Relaxed point defects in Lu6PtI10 (P-1)

Each is one defect in a periodic cell, named by the atoms that it adds and removes. Nearby atoms may have rearranged, and its site needn't be the most stable one. Unless it was free, the lattice is the bulk crystal's, which may come from another functional.

Pt in place of one I atom (I29Lu18Pt4, charge -3, atomic moments summing to 1 μB), relaxed in r2SCAN+rVV10:
51
Lattice="-3.8746 -5.8619 -8.8163 -8.6508 -3.2616 8.7716 -9.9282 9.0868 0.0033" pbc="T T T"
Lu -14.844 2.082 -6.68
I -10.134 -2.606 -6.429
I -6.602 -4.636 -5.705
I -12.586 2.586 -4.703
I -8.723 0.659 -4.189
I -16.148 0.658 -4.138
I -12.335 -1.236 -3.358
I -4.833 -1.301 -3.128
I -8.825 -3.31 -2.559
I -11.163 5.852 -2.511
Lu -6.554 1.087 -2.171
Lu -13.846 1.098 -2.117
I -12.519 -5.149 -1.643
I -15.033 3.994 -1.649
I -7.524 4.026 -1.59
Lu -2.134 -0.606 -1.455
Lu -16.951 -0.699 -1.44
Lu -9.933 -0.715 -1.316
I -11.209 2.209 -0.959
I -18.632 1.925 -0.887
Lu -6.635 -2.392 -0.813
I -3.791 1.95 -0.803
Lu -8.892 6.767 -0.775
Lu -13.569 -2.291 -0.666
Pt -12.522 -9.122 -0.047
Pt -7.583 -0.053 -0.046
Pt -14.879 -0.021 0.028
Lu -13.543 -6.786 0.72
Pt -11.247 -1.782 0.711
Lu -8.585 2.265 0.736
I -18.695 -2.029 0.806
I -3.782 -2.029 0.805
Lu -15.858 2.306 0.792
Lu -12.542 0.445 1.369
Lu -5.495 0.527 1.449
Lu -20.313 0.612 1.396
I -14.92 -4.087 1.574
I -7.414 -4.07 1.593
I -9.882 5.102 1.576
Lu -8.925 -1.202 1.999
Lu -15.865 -1.199 2.159
I -11.229 -5.763 2.308
I -13.594 3.241 2.429
I -17.621 1.213 3.096
I -10.092 1.395 3.242
I -6.39 -0.752 4.068
I -13.737 -0.656 4.204
I -9.958 -2.58 4.679
I -15.846 4.561 5.66
I -12.207 2.529 6.438
Lu -7.632 -2.114 6.609

Pt in place of one I atom (I29Lu18Pt4, charge -2, atomic moments summing to 0.5 μB), loosely relaxed in r2SCAN+rVV10:
51
Lattice="-3.8746 -5.8619 -8.8163 -8.6508 -3.2616 8.7716 -9.9282 9.0868 0.0033" pbc="T T T"
Lu -14.845 2.087 -6.686
I -10.115 -2.598 -6.414
I -6.589 -4.628 -5.706
I -12.579 2.583 -4.719
I -8.72 0.665 -4.182
I -16.166 0.661 -4.148
I -12.317 -1.242 -3.301
I -4.838 -1.306 -3.139
I -8.83 -3.31 -2.534
I -11.167 5.843 -2.503
Lu -13.875 1.117 -2.156
Lu -6.547 1.084 -2.173
I -12.523 -5.153 -1.662
I -15.031 3.992 -1.649
I -7.519 4.017 -1.599
Lu -2.144 -0.605 -1.467
Lu -16.962 -0.695 -1.447
Lu -9.913 -0.743 -1.257
I -18.633 1.931 -0.885
I -11.214 2.15 -0.938
Lu -6.623 -2.385 -0.815
I -3.79 1.959 -0.803
Lu -8.894 6.764 -0.783
Lu -13.661 -2.337 -0.706
Pt -14.86 -0.026 0.008
Pt -7.571 -0.04 -0.033
Lu -13.546 -6.773 0.707
Pt -11.298 -1.786 0.735
I -18.691 -2.035 0.8
I -3.775 -2.03 0.803
Lu -15.863 2.301 0.789
Lu -8.553 2.292 0.754
Lu -12.573 0.477 1.414
Lu -20.305 0.604 1.389
Lu -5.478 0.535 1.462
I -14.902 -4.067 1.589
I -7.409 -4.062 1.595
I -9.884 5.106 1.581
Lu -8.884 -1.174 2.004
Lu -15.89 -1.184 2.154
I -11.221 -5.765 2.306
I -13.603 3.245 2.434
I -17.617 1.22 3.097
I -10.079 1.408 3.248
I -6.36 -0.753 4.075
I -13.71 -0.691 4.172
I -9.959 -2.588 4.649
I -15.843 4.556 5.655
I -12.252 2.516 6.421
Lu -7.622 -2.119 6.591
Pt -8.649 -3.253 8.758

I in place of one Lu atom (I31Lu17Pt3, charge +2), relaxed in r2SCAN+rVV10:
51
Lattice="-3.8746 -5.8619 -8.8163 -8.6508 -3.2616 8.7716 -9.9282 9.0868 0.0033" pbc="T T T"
Pt -3.871 -5.835 -8.788
Lu -14.914 2.108 -6.68
I -10.052 -2.375 -6.65
I -6.499 -4.522 -5.605
I -12.621 2.525 -4.725
I -8.572 0.582 -4.138
I -16.181 0.718 -4.082
I -9.465 -3.502 -3.181
I -12.423 -1.219 -3.227
I -4.746 -1.105 -3.125
I -11.176 5.815 -2.455
Lu -6.34 1.213 -2.243
Lu -13.922 1.206 -2.123
Lu -9.592 -1.023 -1.808
I -7.561 4.011 -1.752
I -12.649 -5.154 -1.664
Lu -17.105 -0.618 -1.463
Lu -2.189 -0.635 -1.477
I -14.876 3.938 -1.523
I -11.021 1.761 -0.966
Lu -13.942 -2.403 -0.847
I -3.762 2.043 -0.767
I -18.661 2.067 -0.801
Lu -8.925 6.739 -0.758
I -7.34 -2.478 -0.576
Pt -14.918 -0.008 0.001
Pt -7.386 0.183 0
I -11.104 -2.058 0.724
Lu -8.484 2.497 0.667
Lu -13.507 -6.714 0.786
I -18.727 -2.015 0.809
I -3.783 -1.865 0.867
Lu -15.909 2.426 0.857
Lu -12.713 0.619 1.418
Lu -20.284 0.63 1.49
I -14.827 -3.985 1.609
Lu -5.253 0.749 1.637
I -9.937 5.099 1.609
Lu -8.309 -1.592 2.107
Lu -15.981 -1.201 2.074
I -7.536 -4.446 2.399
I -11.267 -5.825 2.488
I -13.533 3.262 2.458
I -9.882 1.06 2.941
I -17.615 1.059 3.147
I -6.177 -0.908 4.013
I -13.729 -0.645 4.046
I -9.851 -2.449 4.754
I -15.827 4.595 5.772
I -12.358 2.561 6.333
Lu -7.548 -2.09 6.705

I in place of one Lu atom (I31Lu17Pt3, charge -2), loosely relaxed in r2SCAN+rVV10:
51
Lattice="-3.8746 -5.8619 -8.8163 -8.6508 -3.2616 8.7716 -9.9282 9.0868 0.0033" pbc="T T T"
Pt -3.89 -5.86 -8.783
I -10.036 -2.477 -6.584
Lu -14.843 2.099 -6.583
I -6.558 -4.504 -5.673
I -12.454 2.529 -4.817
I -16.978 0.877 -4.519
I -8.702 0.601 -4.115
I -11.773 -1.905 -3.209
I -4.783 -1.262 -3.152
I -8.504 -3.394 -2.395
I -14.241 0.432 -2.428
I -11.201 5.783 -2.436
Lu -6.448 1.102 -2.134
Lu -16.983 -0.401 -1.727
I -12.705 -5.172 -1.598
I -7.575 3.994 -1.647
Lu -9.568 -0.744 -1.458
Lu -2.105 -0.603 -1.48
I -14.928 4.053 -1.434
Lu -13.865 -2.199 -0.985
I -11.183 1.873 -0.8
I -3.737 2.019 -0.846
I -18.718 2.05 -0.849
Lu -6.37 -2.385 -0.696
Lu -8.937 6.75 -0.721
Pt -7.456 -0.028 0.019
Pt -15.017 -0.002 0.191
I -18.63 -1.944 0.635
I -3.697 -1.937 0.736
Lu -8.549 2.299 0.727
Lu -13.552 -6.79 0.761
Lu -15.95 2.395 0.829
I -11.228 -2.059 0.863
I -14.885 -3.947 1.443
Lu -20.31 0.581 1.422
Lu -12.801 0.613 1.498
Lu -5.359 0.633 1.485
I -7.395 -3.975 1.745
I -9.912 5.066 1.656
Lu -8.531 -1.14 2.15
Lu -16.038 -1.209 2.161
I -11.246 -5.806 2.397
I -13.649 3.279 2.503
I -17.636 1.235 3.146
I -10.163 1.264 3.163
I -13.767 -0.699 4.133
I -6.496 -0.369 4.218
I -9.885 -2.567 4.653
I -15.964 4.582 5.678
I -12.369 2.648 6.313
Lu -7.625 -2.093 6.672

I in place of one Lu atom (I31Lu17Pt3, charge -4), relaxed in r2SCAN+rVV10:
51
Lattice="-3.8746 -5.8619 -8.8163 -8.6508 -3.2616 8.7716 -9.9282 9.0868 0.0033" pbc="T T T"
Lu -14.856 2.108 -6.546
I -10.268 -2.779 -6.174
I -6.69 -4.609 -5.593
I -12.666 2.591 -4.583
I -16.15 0.46 -4.235
I -8.805 0.738 -4.141
I -4.838 -1.265 -3.152
I -12.335 -1.27 -3.14
I -8.785 -3.144 -2.553
I -10.993 5.845 -2.334
Lu -14.038 1.141 -2.225
Lu -6.467 1.132 -2.146
Lu -11.272 -7.888 -1.794
I -18.249 2.411 -1.687
I -12.577 -5.059 -1.593
I -7.65 3.898 -1.647
Lu -9.684 -0.554 -1.485
Lu -2.138 -0.624 -1.49
I -14.851 4.096 -1.542
Lu -17.367 -0.582 -1.269
Lu -14.065 -2.348 -0.804
Lu -6.486 -2.337 -0.792
I -11.294 2.008 -0.812
I -3.769 2.031 -0.781
Lu -8.709 6.931 -0.47
Pt -15.026 -0.012 -0.045
Pt -7.547 -0.025 -0.026
Pt -0.228 0.014 0.052
I -18.291 -2.983 0.566
I -19.571 0.249 0.732
Lu -16.187 2.261 0.686
I -11.297 -2.003 0.799
I -3.776 -1.989 0.817
Lu -8.559 2.301 0.754
Lu -13.481 -6.741 0.914
Lu -5.402 0.563 1.425
I -7.627 -4.067 1.482
Lu -12.955 0.597 1.452
I -14.824 -3.972 1.673
I -9.848 5.031 1.651
Lu -16.259 -1.097 2.033
Lu -8.601 -1.197 2.099
I -13.762 3.303 2.334
I -11.306 -5.775 2.537
I -10.227 1.205 3.118
I -17.238 1.411 3.408
I -6.329 -0.81 3.989
I -13.785 -0.77 4.077
I -9.701 -2.523 4.758
I -15.918 4.599 5.703
I -12.329 2.63 6.192

I in place of one Lu atom (I31Lu17Pt3, charge -1, atomic moments summing to 0.6 μB), loosely relaxed in r2SCAN+rVV10:
51
Lattice="-3.8746 -5.8619 -8.8163 -8.6508 -3.2616 8.7716 -9.9282 9.0868 0.0033" pbc="T T T"
Pt -3.882 -5.857 -8.792
I -10.035 -2.474 -6.575
Lu -14.835 2.105 -6.597
I -6.561 -4.506 -5.673
I -12.462 2.532 -4.798
I -16.997 0.835 -4.57
I -8.706 0.61 -4.116
I -11.78 -1.881 -3.2
I -4.782 -1.264 -3.152
I -8.528 -3.391 -2.396
I -14.296 0.427 -2.426
I -11.198 5.787 -2.446
Lu -6.447 1.098 -2.122
Lu -17.049 -0.375 -1.792
I -12.718 -5.165 -1.584
I -7.572 3.992 -1.645
Lu -9.558 -0.74 -1.454
Lu -2.099 -0.595 -1.493
I -14.935 4.029 -1.425
Lu -13.8 -2.202 -0.964
I -11.195 1.867 -0.782
I -3.736 2.027 -0.843
I -18.699 2.063 -0.845
Lu -6.376 -2.388 -0.704
Lu -8.948 6.744 -0.725
Pt -7.456 -0.033 0.024
Pt -14.996 0.004 0.191
I -18.621 -1.925 0.63
I -3.69 -1.932 0.715
Lu -8.535 2.3 0.732
Lu -13.547 -6.8 0.768
Lu -15.997 2.378 0.803
I -11.228 -2.07 0.866
I -14.882 -3.899 1.44
Lu -20.323 0.582 1.434
Lu -12.723 0.59 1.532
Lu -5.358 0.637 1.485
I -7.388 -3.992 1.74
I -9.913 5.066 1.655
Lu -16.061 -1.198 2.192
Lu -8.51 -1.146 2.159
I -11.238 -5.798 2.384
I -13.701 3.199 2.495
I -17.62 1.243 3.139
I -10.149 1.261 3.184
I -13.764 -0.699 4.127
I -6.481 -0.374 4.227
I -9.884 -2.569 4.641
I -15.969 4.574 5.671
I -12.331 2.701 6.35
Lu -7.634 -2.093 6.66

I in place of one Lu atom (I31Lu17Pt3, charge -3, atomic moments summing to 0.5 μB), relaxed in r2SCAN+rVV10:
51
Lattice="-3.8746 -5.8619 -8.8163 -8.6508 -3.2616 8.7716 -9.9282 9.0868 0.0033" pbc="T T T"
Lu -14.846 2.109 -6.519
I -10.254 -2.768 -6.191
I -6.67 -4.604 -5.598
I -12.676 2.591 -4.563
I -16.166 0.465 -4.233
I -8.802 0.714 -4.144
I -12.344 -1.269 -3.135
I -4.826 -1.261 -3.135
I -8.778 -3.151 -2.558
I -11.001 5.862 -2.312
Lu -14.052 1.132 -2.204
Lu -6.475 1.133 -2.158
Lu -11.259 -7.881 -1.877
I -18.266 2.405 -1.668
I -7.654 3.897 -1.654
I -12.553 -5.065 -1.586
Lu -9.685 -0.566 -1.482
Lu -2.104 -0.604 -1.453
I -14.861 4.095 -1.546
Lu -17.368 -0.597 -1.288
Lu -14.068 -2.348 -0.8
Lu -6.499 -2.343 -0.795
I -11.295 2.008 -0.815
I -3.742 2.027 -0.788
Lu -8.692 6.871 -0.504
Pt -15.059 -0.015 -0.033
Pt -7.539 -0.022 -0.028
Pt -0.172 0.016 0.062
I -18.294 -2.969 0.562
I -19.707 0.233 0.695
Lu -16.172 2.289 0.689
I -11.302 -2.002 0.804
I -3.75 -1.987 0.816
Lu -8.56 2.302 0.757
Lu -13.466 -6.719 0.922
Lu -12.962 0.599 1.444
Lu -5.398 0.572 1.428
I -7.606 -4.048 1.507
I -14.835 -3.983 1.667
I -9.831 5.047 1.661
Lu -8.601 -1.188 2.097
Lu -16.24 -1.109 2.066
I -13.763 3.306 2.335
I -11.3 -5.77 2.541
I -10.232 1.207 3.114
I -17.281 1.403 3.367
I -6.325 -0.805 3.991
I -13.783 -0.771 4.076
I -9.712 -2.519 4.788
I -15.926 4.583 5.687
I -12.323 2.635 6.184

I in place of one Pt atom (I31Lu18Pt2, charge +1), relaxed in r2SCAN+rVV10:
51
Lattice="-3.8746 -5.8619 -8.8163 -8.6508 -3.2616 8.7716 -9.9282 9.0868 0.0033" pbc="T T T"
Lu -14.896 1.999 -6.574
I -10.066 -2.573 -6.39
I -6.493 -4.616 -5.717
I -12.595 2.54 -4.743
I -16.235 0.66 -4.145
I -8.717 0.668 -4.148
I -12.292 -1.283 -3.159
I -4.79 -1.291 -3.19
I -8.75 -3.322 -2.471
I -11.157 5.842 -2.432
Lu -13.952 1.115 -2.163
Lu -6.429 1.115 -2.18
I -12.556 -5.14 -1.643
I -15.002 3.991 -1.641
I -7.516 4.004 -1.63
Lu -17.115 -0.656 -1.471
Lu -9.607 -0.639 -1.485
Lu -2.243 -0.628 -1.546
I -11.208 2.001 -0.866
I -3.679 2.016 -0.857
Lu -13.975 -2.356 -0.796
Lu -6.469 -2.373 -0.799
I -18.77 1.969 -0.83
Lu -8.85 6.638 -0.776
Pt -14.987 -0.019 -0.017
Pt -7.463 -0.021 -0.029
Lu -13.602 -6.679 0.729
I -18.77 -2.055 0.809
I -11.239 -2.038 0.822
I -3.675 -2.004 0.786
Lu -15.978 2.333 0.757
Lu -8.468 2.319 0.751
Lu -12.843 0.6 1.438
Lu -5.335 0.619 1.423
Lu -20.204 0.587 1.5
I -14.935 -4.043 1.582
I -7.446 -4.031 1.599
I -9.893 5.102 1.599
Lu -16.02 -1.155 2.135
Lu -8.495 -1.152 2.119
I -11.29 -5.884 2.382
I -13.695 3.282 2.427
I -10.156 1.248 3.111
I -17.659 1.252 3.146
I -13.731 -0.709 4.101
I -6.211 -0.691 4.099
I -9.854 -2.577 4.698
I -15.96 4.576 5.67
I -12.378 2.539 6.345
Lu -7.55 -2.032 6.524
I -8.646 -3.261 8.766

I in place of one Pt atom (I31Lu18Pt2, charge +3, atomic moments summing to 1.1 μB), relaxed in r2SCAN+rVV10:
51
Lattice="-3.8746 -5.8619 -8.8163 -8.6508 -3.2616 8.7716 -9.9282 9.0868 0.0033" pbc="T T T"
Lu -14.917 1.985 -6.486
I -10.061 -2.58 -6.39
I -6.478 -4.608 -5.712
I -12.581 2.548 -4.721
I -16.239 0.658 -4.125
I -8.72 0.69 -4.14
I -12.288 -1.285 -3.174
I -4.788 -1.306 -3.218
I -8.756 -3.335 -2.497
I -11.185 5.805 -2.447
Lu -13.93 1.116 -2.154
Lu -6.419 1.086 -2.199
I -12.555 -5.17 -1.635
Lu -2.268 -0.665 -1.605
I -15.007 3.97 -1.617
I -7.495 3.967 -1.61
Lu -17.128 -0.671 -1.46
Lu -9.614 -0.662 -1.507
I -3.653 1.995 -0.861
Lu -6.483 -2.381 -0.845
Lu -13.977 -2.34 -0.839
I -18.775 1.956 -0.825
I -11.198 1.986 -0.85
Lu -8.853 6.548 -0.844
Pt -14.988 -0.013 -0.011
Pt -7.459 -0.024 -0.034
Lu -13.592 -6.591 0.797
I -18.796 -2.032 0.814
I -11.251 -2.024 0.805
I -3.672 -1.995 0.776
Lu -15.965 2.344 0.801
Lu -8.475 2.302 0.796
Lu -5.318 0.635 1.414
Lu -12.832 0.625 1.462
I -14.953 -4.01 1.567
I -7.441 -4.008 1.573
Lu -20.177 0.627 1.558
I -9.896 5.133 1.59
Lu -8.518 -1.155 2.107
Lu -16.031 -1.125 2.153
I -11.259 -5.844 2.399
I -13.692 3.296 2.451
I -10.159 1.243 3.132
I -17.661 1.268 3.175
I -13.729 -0.727 4.095
I -6.208 -0.696 4.076
I -9.87 -2.582 4.674
I -15.971 4.572 5.666
I -12.39 2.542 6.344
Lu -7.53 -2.019 6.434
I -18.573 5.824 8.769

I in place of one Pt atom (I31Lu18Pt2, charge -1), loosely relaxed in r2SCAN+rVV10:
51
Lattice="-3.8746 -5.8619 -8.8163 -8.6508 -3.2616 8.7716 -9.9282 9.0868 0.0033" pbc="T T T"
Lu -14.542 2.141 -6.507
I -10.035 -2.62 -6.387
I -6.529 -4.672 -5.766
I -12.46 2.573 -4.512
I -16.163 0.648 -4.193
I -8.801 0.712 -4.124
I -5.307 -1.41 -3.425
I -12.286 -1.318 -3.138
I -8.841 -3.335 -2.418
I -10.988 5.742 -2.404
Lu -2.686 -0.977 -2.217
Lu -13.94 1.116 -2.179
Lu -6.525 1.178 -2.155
I -15.019 4.004 -1.634
I -7.515 4.046 -1.58
I -12.527 -5.141 -1.544
Lu -17.109 -0.623 -1.485
Lu -9.654 -0.632 -1.449
I -3.76 1.851 -0.999
I -18.61 2.04 -0.867
Lu -13.966 -2.379 -0.783
Lu -6.533 -2.382 -0.751
I -11.22 2.007 -0.785
Lu -8.756 6.904 -0.581
I -0.772 -0.108 -0.358
Pt -14.965 -0.029 -0.017
Pt -7.507 -0.015 -0.017
I -3.73 -2.043 0.612
I -18.646 -2.088 0.811
Lu -15.989 2.307 0.763
Lu -8.474 2.344 0.772
I -11.248 -2.029 0.882
Lu -13.238 -6.726 0.951
Lu -20.414 0.528 1.33
Lu -5.327 0.558 1.389
I -14.962 -4.103 1.514
Lu -12.856 0.603 1.459
I -7.444 -4.034 1.638
I -9.828 5.124 1.639
Lu -16.027 -1.177 2.112
Lu -8.497 -1.144 2.141
I -13.704 3.291 2.438
I -11.1 -5.77 2.608
I -17.663 1.206 3.078
I -10.153 1.252 3.147
I -13.752 -0.744 4.099
I -6.226 -0.71 4.107
I -9.743 -2.504 4.734
I -15.928 4.598 5.702
I -12.356 2.543 6.334
Lu -7.435 -2.069 6.853

I in place of one Pt atom (I31Lu18Pt2, charge -3, atomic moments summing to 1.1 μB), loosely relaxed in r2SCAN+rVV10:
51
Lattice="-3.8746 -5.8619 -8.8163 -8.6508 -3.2616 8.7716 -9.9282 9.0868 0.0033" pbc="T T T"
Lu -14.54 2.168 -6.61
I -10.014 -2.607 -6.363
I -6.484 -4.637 -5.789
I -12.483 2.583 -4.542
I -16.107 0.665 -4.132
I -8.802 0.767 -4.091
I -5.436 -1.404 -3.702
I -12.251 -1.296 -3.148
I -8.773 -3.352 -2.392
I -11.258 5.852 -2.342
Lu -13.898 1.14 -2.156
Lu -6.409 1.056 -2.109
Lu -3.374 -1.013 -1.741
I -12.5 -5.109 -1.598
I -14.95 3.996 -1.6
I -7.572 4.024 -1.608
Lu -17.092 -0.615 -1.483
Lu -9.583 -0.671 -1.442
I -18.594 2.029 -0.892
I -3.71 2.022 -0.933
Lu -13.928 -2.362 -0.807
Lu -6.329 -2.299 -0.82
I -11.183 1.977 -0.784
Lu -8.795 6.888 -0.608
I -0.889 -0.16 -0.517
Pt -14.945 -0.034 -0.017
Pt -7.51 -0.019 0.041
Lu -13.233 -6.79 0.84
I -18.638 -2.092 0.771
Lu -15.987 2.294 0.752
Lu -8.434 2.347 0.783
I -11.225 -2.037 0.867
I -3.657 -2.07 1.089
Lu -20.427 0.522 1.268
I -14.977 -4.081 1.399
Lu -5.289 0.561 1.369
Lu -12.827 0.57 1.452
I -7.366 -4.036 1.59
I -9.809 5.113 1.655
Lu -16.042 -1.179 2.103
Lu -8.452 -1.199 2.195
I -11.091 -5.76 2.476
I -13.682 3.234 2.456
I -17.68 1.221 3.072
I -10.131 1.229 3.14
I -13.76 -0.74 4.092
I -6.202 -0.67 4.154
I -9.753 -2.554 4.713
I -15.908 4.579 5.685
I -12.324 2.573 6.297
Lu -7.456 -2.085 6.806

I in place of one Pt atom (I31Lu18Pt2, charge +2, atomic moments summing to 0.5 μB), relaxed in r2SCAN+rVV10:
51
Lattice="-3.8746 -5.8619 -8.8163 -8.6508 -3.2616 8.7716 -9.9282 9.0868 0.0033" pbc="T T T"
Lu -14.881 1.999 -6.517
I -10.065 -2.572 -6.388
I -6.484 -4.615 -5.723
I -12.578 2.546 -4.702
I -16.228 0.65 -4.139
I -8.725 0.681 -4.144
I -12.288 -1.282 -3.161
I -4.792 -1.296 -3.21
I -8.749 -3.323 -2.48
I -11.171 5.836 -2.414
Lu -13.944 1.114 -2.151
Lu -6.429 1.104 -2.194
I -12.554 -5.147 -1.647
Lu -2.258 -0.617 -1.599
I -14.998 3.981 -1.629
I -7.499 3.995 -1.616
Lu -17.116 -0.664 -1.469
Lu -9.609 -0.644 -1.493
I -11.205 1.996 -0.854
I -3.672 2.015 -0.857
Lu -6.469 -2.38 -0.819
Lu -13.979 -2.347 -0.815
I -18.787 1.947 -0.817
Lu -8.839 6.59 -0.793
Pt -14.992 -0.015 -0.01
Pt -7.456 -0.023 -0.036
Lu -13.609 -6.63 0.745
I -18.776 -2.054 0.808
I -11.245 -2.031 0.809
I -3.658 -1.986 0.774
Lu -15.978 2.341 0.776
Lu -8.468 2.309 0.768
Lu -12.84 0.609 1.448
Lu -5.332 0.626 1.423
I -14.951 -4.034 1.57
I -7.445 -4.019 1.586
Lu -20.191 0.577 1.554
I -9.894 5.108 1.6
Lu -8.504 -1.151 2.105
Lu -16.021 -1.143 2.147
I -11.277 -5.873 2.366
I -13.7 3.286 2.438
I -10.158 1.245 3.115
I -17.657 1.257 3.166
I -13.722 -0.722 4.097
I -6.221 -0.685 4.092
I -9.868 -2.586 4.657
I -15.966 4.576 5.674
I -12.383 2.535 6.342
Lu -7.565 -2.035 6.469
I -18.575 5.824 8.77

I in place of one Pt atom (I31Lu18Pt2, charge -2, atomic moments summing to 0.6 μB), loosely relaxed in r2SCAN+rVV10:
51
Lattice="-3.8746 -5.8619 -8.8163 -8.6508 -3.2616 8.7716 -9.9282 9.0868 0.0033" pbc="T T T"
Lu -14.57 2.17 -6.612
I -10.021 -2.608 -6.375
I -6.486 -4.611 -5.784
I -12.487 2.579 -4.568
I -16.131 0.693 -4.123
I -8.793 0.743 -4.119
I -5.356 -1.327 -3.668
I -12.255 -1.285 -3.149
I -8.769 -3.319 -2.425
I -11.151 5.779 -2.375
Lu -13.903 1.147 -2.17
Lu -6.492 1.138 -2.149
Lu -3.223 -1.236 -1.725
I -12.514 -5.109 -1.612
I -14.924 4.047 -1.589
I -7.547 4.028 -1.596
Lu -17.104 -0.603 -1.484
Lu -9.602 -0.646 -1.445
I -3.768 1.897 -0.953
I -18.594 2.046 -0.887
Lu -13.936 -2.366 -0.807
Lu -6.396 -2.318 -0.801
I -11.193 1.99 -0.788
Lu -8.792 6.897 -0.616
I -0.867 -0.135 -0.511
Pt -14.944 -0.022 -0.024
Pt -7.481 -0.013 0.02
Lu -13.226 -6.762 0.844
I -18.652 -2.082 0.786
Lu -15.986 2.307 0.764
Lu -8.457 2.341 0.79
I -11.226 -2.031 0.859
I -3.645 -2.115 1.105
Lu -20.444 0.529 1.271
I -14.98 -4.093 1.429
Lu -5.292 0.558 1.423
Lu -12.835 0.579 1.458
I -7.387 -4.03 1.592
I -9.815 5.112 1.641
Lu -16.032 -1.178 2.095
Lu -8.476 -1.188 2.195
I -11.087 -5.759 2.486
I -13.686 3.24 2.47
I -17.669 1.213 3.074
I -10.138 1.237 3.144
I -13.766 -0.73 4.097
I -6.206 -0.681 4.142
I -9.766 -2.562 4.72
I -15.902 4.581 5.684
I -12.345 2.573 6.308
Lu -7.441 -2.077 6.799
